Relaxed structures: Im-3m Na(100) on I4/mmm MoSi2(101)

6 cells of Na(100) on 8 of MoSi2(101), with [001] along [10-1]; the film is strained by +1.9% and +0.9% in the plane and −1.5% along its normal. The learned potential PET-MAD placed the film on the substrate, for up to three pairs of terminations. DFT then relaxed up to 6 Å on each side of the interface, with the rest of the substrate held and the rest of the film rigid, and the same atoms of each slab alone.

The interface (Mo32Na36Si64), relaxed in r2SCAN+rVV10:
132
Lattice="0 8.4462 0 -12.7916 0 0 0 0 35.84" pbc="T T F"
Si -11.192 3.076 6.842
Si -7.994 3.076 6.842
Si -4.796 3.076 6.842
Si -1.598 3.076 6.842
Si -9.593 7.3 6.842
Si -6.395 7.3 6.842
Si -3.197 7.3 6.842
Si 0 7.3 6.842
Mo -11.191 0.642 7.739
Mo -7.993 0.642 7.739
Mo -4.795 0.642 7.739
Mo -1.597 0.642 7.739
Mo -12.79 4.865 7.739
Mo -9.592 4.865 7.739
Mo -6.394 4.865 7.739
Mo -3.196 4.865 7.739
Si -12.79 2.41 8.645
Si -9.592 2.41 8.645
Si -6.394 2.41 8.645
Si -3.196 2.41 8.645
Si -11.191 6.633 8.645
Si -7.993 6.633 8.645
Si -4.795 6.633 8.645
Si -1.597 6.633 8.645
Si -9.593 0.005 9.618
Si -6.396 0.005 9.618
Si -3.198 0.005 9.618
Si 0 0.005 9.618
Si -11.192 4.228 9.618
Si -7.994 4.228 9.618
Si -4.796 4.228 9.618
Si -1.599 4.228 9.618
Mo -11.193 1.795 10.639
Mo -7.995 1.795 10.639
Mo -4.797 1.795 10.639
Mo -1.599 1.795 10.639
Mo -9.594 6.018 10.639
Mo -6.396 6.018 10.639
Mo -3.198 6.018 10.639
Mo 0 6.018 10.639
Si -9.594 3.598 11.61
Si -6.396 3.598 11.61
Si -3.198 3.598 11.61
Si 0 3.598 11.61
Si -11.193 7.821 11.61
Si -7.995 7.821 11.61
Si -4.797 7.821 11.61
Si -1.599 7.821 11.61
Si -9.594 1.2 12.595
Si -6.395 1.199 12.596
Si -3.199 1.2 12.595
Si 0 1.201 12.594
Si -11.193 5.423 12.595
Si -7.995 5.424 12.594
Si -4.796 5.423 12.595
Si -1.6 5.423 12.596
Mo -11.193 3 13.563
Mo -7.994 3 13.564
Mo -4.796 3 13.567
Mo -1.6 2.999 13.566
Mo -9.594 7.223 13.563
Mo -6.395 7.223 13.566
Mo -3.199 7.223 13.567
Mo -0.001 7.223 13.564
Si -11.195 0.576 14.59
Si -7.995 0.573 14.59
Si -4.795 0.574 14.595
Si -1.6 0.577 14.588
Si -9.592 4.799 14.59
Si -6.396 4.8 14.588
Si -3.2 4.797 14.595
Si -0.001 4.796 14.59
Si -12.789 2.404 15.563
Si -9.591 2.404 15.555
Si -6.396 2.404 15.554
Si -3.199 2.407 15.562
Si -11.196 6.628 15.555
Si -7.998 6.627 15.563
Si -4.797 6.63 15.562
Si -1.599 6.627 15.554
Mo -11.188 4.185 16.475
Mo -7.984 4.187 16.48
Mo -4.809 4.186 16.485
Mo -1.6 4.186 16.488
Mo -9.6 8.408 16.475
Mo -6.396 8.409 16.489
Mo -3.186 8.409 16.485
Mo -0.012 8.411 16.48
Si -11.175 1.727 17.38
Si -7.985 1.724 17.365
Si -4.805 1.727 17.369
Si -1.599 1.727 17.371
Si -9.612 5.95 17.379
Si -0.012 5.947 17.365
Si -6.398 5.95 17.371
Si -3.191 5.95 17.369
Na -9.385 3.567 19.13
Na -11.404 7.787 19.129
Na -12.675 3.517 19.175
Na -3.36 3.549 19.168
Na -8.115 7.739 19.176
Na -4.638 7.771 19.167
Na -6.389 1.949 19.994
Na -1.61 6.175 19.991
Na -1.706 0.955 20.28
Na -6.296 5.176 20.28
Na -10.405 1.44 21.371
Na -10.401 5.659 21.377
Na -3.979 3.407 22.743
Na -4.035 7.631 22.742
Na -0.084 3.501 22.811
Na -7.934 7.724 22.812
Na -8.069 3.472 22.957
Na -12.735 7.697 22.959
Na -10.403 1.351 24.897
Na -6.139 1.351 24.897
Na -1.876 1.351 24.897
Na -10.403 5.574 24.897
Na -6.139 5.574 24.897
Na -1.876 5.574 24.897
Na -12.547 3.447 26.947
Na -8.283 3.447 26.947
Na -4.02 3.447 26.947
Na -12.547 7.67 26.947
Na -8.283 7.67 26.947
Na -4.02 7.67 26.947
Na -10.415 1.34 29.006
Na -6.151 1.34 29.006
Na -1.887 1.34 29.006
Na -10.415 5.563 29.006
Na -6.151 5.563 29.006
Na -1.887 5.563 29.006

The strained slab of Im-3m Na(100) alone (Na36), relaxed in r2SCAN+rVV10:
36
Lattice="0 8.4462 0 -12.7916 0 0 0 0 24" pbc="T T F"
Na -12.541 3.478 6.861
Na -8.277 3.478 6.861
Na -4.013 3.478 6.861
Na -12.541 7.701 6.861
Na -8.277 7.701 6.861
Na -4.013 7.701 6.861
Na -10.411 1.364 8.967
Na -6.147 1.364 8.967
Na -1.883 1.364 8.967
Na -10.411 5.587 8.967
Na -6.147 5.587 8.967
Na -1.883 5.587 8.967
Na -12.541 3.473 10.986
Na -8.277 3.473 10.986
Na -4.014 3.473 10.986
Na -12.541 7.696 10.986
Na -8.277 7.696 10.986
Na -4.014 7.696 10.986
Na -10.407 1.36 13.03
Na -6.144 1.36 13.03
Na -1.88 1.36 13.03
Na -10.407 5.583 13.03
Na -6.144 5.583 13.03
Na -1.88 5.583 13.03
Na -12.551 3.457 15.081
Na -8.287 3.457 15.081
Na -4.024 3.457 15.081
Na -12.551 7.68 15.081
Na -8.287 7.68 15.081
Na -4.024 7.68 15.081
Na -10.419 1.349 17.139
Na -6.155 1.349 17.139
Na -1.891 1.349 17.139
Na -10.419 5.572 17.139
Na -6.155 5.572 17.139
Na -1.891 5.572 17.139
